Relaxed surfaces of Li2CdSnSe4 (Pmn21)

Miller indices refer to the conventional cell with roughly a = 8.4 Å, b = 7.3 Å, c = 6.8 Å. A slab's termination, or an adsorbate's site, needn't be the most stable one. Unless it was free, the lattice is the bulk crystal's, which may come from another functional.

A (010) slab (4 Cd, 8 Li, 16 Se and 4 Sn atoms), relaxed in r2SCAN+rVV10:
32
Lattice="6.8354 0 0 0 8.3268 0 0 0 26.5806" pbc="T T F"
Se 6.048 2.033 7.051
Se 6.048 6.294 7.051
Li 3.611 2.089 7.597
Li 3.611 6.237 7.597
Se 2.517 0 8.315
Sn 6.79 0 8.359
Se 2.597 4.163 8.525
Cd 6.723 4.163 8.488
Cd 3.381 0 10.812
Se 6.039 0 10.788
Sn 3.396 4.163 10.93
Se 5.929 4.163 11.012
Li 6.812 2.05 12.018
Li 6.812 6.277 12.018
Se 2.512 2.133 12.163
Se 2.512 6.194 12.163
Se 5.93 2.03 14.418
Se 5.93 6.297 14.418
Li 3.394 2.113 14.562
Li 3.394 6.214 14.562
Se 2.512 0 15.568
Sn 6.814 0 15.65
Se 2.621 4.163 15.793
Cd 6.799 4.163 15.768
Cd 3.305 0 18.092
Se 6.014 0 18.055
Sn 3.372 4.163 18.222
Se 5.935 4.163 18.266
Li 0.193 2.074 18.983
Li 0.193 6.253 18.983
Se 2.63 2.131 19.529
Se 2.63 6.196 19.529

A (120) slab (8 Cd, 16 Li, 32 Se and 8 Sn atoms), relaxed in r2SCAN+rVV10:
64
Lattice="6.8354 0 0 0 18.1662 0 0 0 28.847" pbc="T T F"
Se 6.025 17.445 7.116
Se 2.658 2.05 7.423
Li 3.591 17.919 7.595
Cd 0.24 1.425 8.098
Se 6.037 13.707 8.713
Se 2.514 16.15 8.987
Sn 6.79 16.068 9.109
Li 3.595 13.939 9.213
Sn 3.352 2.987 9.684
Se 5.927 3 9.792
Se 2.646 5.343 9.9
Li 0.19 5.239 10.133
Se 6.027 9.878 10.402
Li 3.575 10.123 10.87
Se 2.587 12.418 10.901
Cd 6.719 12.375 10.912
Cd 3.375 17.168 11.283
Se 6.044 17.18 11.272
Li 6.789 1.445 11.605
Se 2.505 1.492 11.592
Se 5.904 6.266 12.145
Li 3.345 6.127 12.172
Se 2.503 8.495 12.379
Sn 6.799 8.625 12.455
Sn 3.384 13.396 13.101
Se 5.918 13.456 13.182
Li 6.793 15.804 13.256
Se 2.504 15.759 13.38
Se 5.91 2.331 13.819
Li 3.358 2.385 13.834
Se 2.611 4.76 14.182
Cd 6.794 4.844 14.197
Cd 3.376 9.506 14.65
Se 6.029 9.589 14.665
Se 2.492 12.018 15.028
Li 6.776 11.965 15.013
Se 5.922 16.756 15.467
Li 3.375 16.711 15.592
Se 2.5 0.894 15.665
Sn 6.801 0.953 15.746
Sn 3.381 5.724 16.392
Se 5.921 5.854 16.468
Se 2.487 8.083 16.703
Li 6.763 8.223 16.675
Li 3.372 12.904 17.242
Se 5.922 12.857 17.255
Se 2.626 15.336 17.575
Cd 6.793 15.347 17.564
Se 6.005 1.932 17.946
Cd 3.302 1.974 17.935
Li 0.157 4.227 17.977
Se 2.61 4.471 18.445
Li 3.608 9.11 18.714
Se 6.064 9.007 18.947
Se 2.51 11.35 19.055
Sn 6.77 11.363 19.163
Li 0.177 0.41 19.634
Sn 3.372 16.448 19.738
Se 5.931 16.366 19.861
Se 2.619 0.643 20.134
Cd 3.657 12.925 20.749
Li 0.173 14.597 21.252
Se 6.075 12.3 21.424
Se 2.607 15.071 21.731

A (110) slab (4 Cd, 8 Li, 16 Se and 4 Sn atoms), relaxed in r2SCAN+rVV10:
32
Lattice="6.8354 0 0 0 11.0455 0 0 0 24.3642" pbc="T T F"
Se 2.647 0.097 7.049
Se 5.996 8.432 7.616
Li 3.542 8.978 7.903
Cd 0.225 10.775 7.878
Se 2.648 4.003 8.379
Li 0.203 3.949 8.685
Sn 3.34 1.691 8.907
Se 5.913 1.733 9.033
Se 2.497 7.726 9.791
Sn 6.79 7.794 9.942
Li 3.329 5.398 10.341
Se 5.901 5.466 10.354
Se 2.478 0.853 11.172
Li 6.756 0.849 11.266
Cd 3.373 9.431 11.605
Se 6.032 9.477 11.675
Se 2.614 4.707 12.689
Cd 6.791 4.753 12.759
Li 3.338 2.289 13.098
Se 5.896 2.285 13.192
Se 2.483 8.718 14.01
Li 6.747 8.786 14.023
Sn 3.372 6.39 14.422
Se 5.914 6.459 14.574
Se 2.495 1.405 15.332
Sn 6.758 1.448 15.457
Li 3.621 10.235 15.679
Se 6.065 10.181 15.985
Cd 3.643 3.409 16.486
Li 0.124 5.206 16.461
Se 2.579 5.752 16.748
Se 6.065 3.042 17.316

A (230) slab (10 Cd, 20 Li, 40 Se and 10 Sn atoms), relaxed in r2SCAN+rVV10 with the first 48 atoms held:
80
Lattice="6.8354 0 0 0 28.891 0 0 0 26.9653" pbc="T T F"
Se 5.966 6.029 11.318
Se 2.546 8.34 11.261
Cd 3.412 27.636 11.322
Li 0.013 1.161 11.377
Se 2.548 1.266 11.409
Li 3.43 6.005 11.425
Sn 0.013 8.407 11.377
Sn 3.431 13.238 11.405
Li 0.013 15.641 11.357
Se 5.966 20.379 11.373
Li 3.43 20.484 11.405
Se 2.653 22.876 11.417
Se 6.07 27.66 11.365
Se 5.964 13.306 11.521
Se 2.548 15.616 11.464
Cd 6.83 22.9 11.46
Cd 3.412 9.59 13.414
Se 5.966 16.874 13.409
Se 2.546 19.185 13.353
Li 0.013 26.486 13.449
Se 5.966 2.333 13.465
Li 3.43 2.439 13.497
Se 2.653 4.83 13.509
Se 6.07 9.615 13.456
Li 0.013 12.007 13.468
Se 2.548 12.112 13.5
Li 3.43 16.85 13.517
Sn 0.013 19.253 13.469
Sn 3.431 24.084 13.496
Cd 6.83 4.855 13.551
Se 5.964 24.151 13.612
Se 2.548 26.462 13.556
Se 2.546 1.14 15.444
Li 0.013 8.441 15.54
Cd 3.412 20.436 15.506
Se 6.07 20.461 15.548
Se 5.966 27.72 15.501
Sn 0.013 1.207 15.561
Sn 3.431 6.038 15.588
Se 2.548 8.417 15.648
Se 5.966 13.179 15.556
Li 3.43 13.284 15.589
Se 2.653 15.676 15.601
Cd 6.83 15.701 15.643
Li 0.013 22.852 15.56
Se 2.548 22.958 15.592
Li 3.43 27.696 15.608
Se 5.964 6.106 15.704
Se 2.699 1.387 7.177
Se 6.052 27.477 7.158
Li 3.626 28.013 7.579
Cd 0.28 0.82 7.888
Se 6.073 23.957 9.147
Se 2.535 26.412 9.146
Se 6.065 9.433 9.194
Se 2.735 12.148 9.21
Sn 3.394 2.533 9.343
Se 2.714 4.908 9.284
Sn 6.81 26.355 9.31
Se 5.972 2.541 9.435
Li 0.268 4.775 9.462
Li 3.605 9.85 9.593
Li 3.63 24.245 9.598
Cd 0.297 11.677 9.894
Cd 3.715 2.769 17.071
Li 0.188 4.596 17.372
Li 0.213 19.091 17.368
Li 3.686 9.67 17.503
Se 2.554 11.905 17.53
Sn 6.811 11.912 17.623
Se 6.132 9.538 17.682
Sn 3.392 16.982 17.656
Se 6.153 2.298 17.755
Se 2.647 5.013 17.771
Se 5.953 16.924 17.82
Se 2.655 19.38 17.818
Cd 3.697 13.625 19.078
Li 0.208 15.323 19.386
Se 6.116 13.058 19.789
Se 2.634 15.859 19.807
